Computed properties of NaHg2AlS4 (I-42m)

NaHg2AlS4 was built from AgHg2AlS4 (I-42m; itself a constructed crystal) by replacing Ag by Na.

How was it computed?
We optimised the atoms and lattice with plane-wave HSE06 in VASP, keeping the symmetry. For comparison we relaxed it with r2SCAN (VASP) and the machine-learned potential PET-OMat-S.

Computing times, on virtual CPUs of a shared Intel Xeon server
Method | k-points | One run
HSE06 (VASP) | 3×3×3 | 4.8 min on 4 CPUs
r2SCAN (VASP) | 6×6×6 | 4.2 min on 1 CPU
mTASK (VASP) | 6×6×6 | 4.2 min on 1 CPU
M06-SX (VASP) | 3×3×3 | 6.4 min on 2 CPUs
PET-OMat-S | n/a | under 1 s on 1 CPU
One run is the wall time to compute the 8-atom cell from scratch, at fixed geometry with those k-points, plus any analysis of its bands, orbitals and charges, which differs between methods. Semilocal runs correct the energies, forces and stresses of HSE06 (VASP) for a coarse k-mesh, and a single run's time leaves them out.

Spin-orbit coupling is left out of the properties listed below, though the crystal holds Hg. The formation energy's elemental references include the S8 molecule. The HSE06 k-mesh is coarse, which can put its gap about 0.05 eV off.

Where are the atoms?
The crystal is tetragonal (I-42m). Its primitive cell in JSON:
{"lattice_angstrom": [[-3.0388, 3.0388, 5.272], [3.0388, -3.0388, 5.272], [3.0388, 3.0388, -5.272]], "species": ["Al", "S", "S", "S", "S", "Na", "Hg", "Hg"], "fractional": [[0.5, 0.5, 0.0], [0.1635, 0.6004, 0.0], [0.3996, 0.3996, 0.5631], [0.6004, 0.1635, 0.0], [0.8365, 0.8365, 0.4369], [0.0, 0.0, 0.0], [0.25, 0.75, 0.5], [0.75, 0.25, 0.5]]}

What does the calculation predict?
Band gap (eV): HSE06 gives 2.00, r2SCAN gives 1.33
Formation energy (eV/atom): HSE06 gives −0.768, r2SCAN gives −0.804, PET-OMat-S gives −0.668
Volume per atom (Å³): HSE06 gives 24.34, r2SCAN gives 24.26, PET-OMat-S gives 25.05
Bulk modulus (GPa): PET-OMat-S gives 45

In HSE06 the gap is indirect; the conduction edge is mainly Hg s and S s.

What is known of its stability?
At 0 K, PET-OMat-S finds no imaginary vibration in a supercell of 64 atoms.